Relaxed crystal structures

Na5Sn (F-43m), relaxed in r2SCAN:
{"group": "F-43m", "cell": {"a": 8.955}, "sites": [["Na", "4a", 0, 0, 0], ["Na", "16e", 0.6238, 0.6238, 0.6238], ["Sn", "4c", 0.25, 0.25, 0.25]]}

CsRbSn4 (F-43m), relaxed in r2SCAN:
{"group": "F-43m", "cell": {"a": 9.323}, "sites": [["Rb", "4a", 0, 0, 0], ["Sn", "16e", 0.6257, 0.6257, 0.6257], ["Cs", "4c", 0.25, 0.25, 0.25]]}

CsBaSn4 (F-43m), relaxed in r2SCAN:
{"group": "F-43m", "cell": {"a": 9.279}, "sites": [["Ba", "4a", 0, 0, 0], ["Sn", "16e", 0.626, 0.626, 0.626], ["Cs", "4c", 0.25, 0.25, 0.25]]}

CsRaSn4 (F-43m), relaxed in r2SCAN:
{"group": "F-43m", "cell": {"a": 9.384}, "sites": [["Ra", "4a", 0, 0, 0], ["Sn", "16e", 0.6287, 0.6287, 0.6287], ["Cs", "4c", 0.25, 0.25, 0.25]]}

RbKSn4 (F-43m), relaxed in r2SCAN:
{"group": "F-43m", "cell": {"a": 9.14}, "sites": [["Rb", "4a", 0, 0, 0], ["Sn", "16e", 0.6247, 0.6247, 0.6247], ["K", "4c", 0.25, 0.25, 0.25]]}

KNaSn4 (F-43m), relaxed in r2SCAN:
{"group": "F-43m", "cell": {"a": 8.972}, "sites": [["Na", "4a", 0, 0, 0], ["Sn", "16e", 0.6254, 0.6254, 0.6254], ["K", "4c", 0.25, 0.25, 0.25]]}

RbKSn4 (Imm2), relaxed in r2SCAN:
{"group": "Imm2", "cell": {"a": 5.032, "b": 8.346, "c": 9.723}, "sites": [["Rb", "2a", 0, 0, 0.58], ["K", "2b", 0, 0.5, 0.4347], ["Sn", "4d", 0, 0.1763, 0.166], ["Sn", "4d", 0, 0.3221, 0.8462]]}

RbKSn4 (Cm), relaxed in r2SCAN:
{"group": "Im", "cell": {"a": 8.837, "b": 4.665, "c": 10.57, "beta": 76.97}, "sites": [["Rb", "2a", 0, 0, 0.58], ["K", "2a", 0.4377, 0, 0.462], ["Sn", "2a", 0.119, 0, 0.157], ["Sn", "2a", 0.3094, 0, 0.8808], ["Sn", "2a", 0.7718, 0, 0.2208], ["Sn", "2a", 0.6574, 0, 0.817]]}
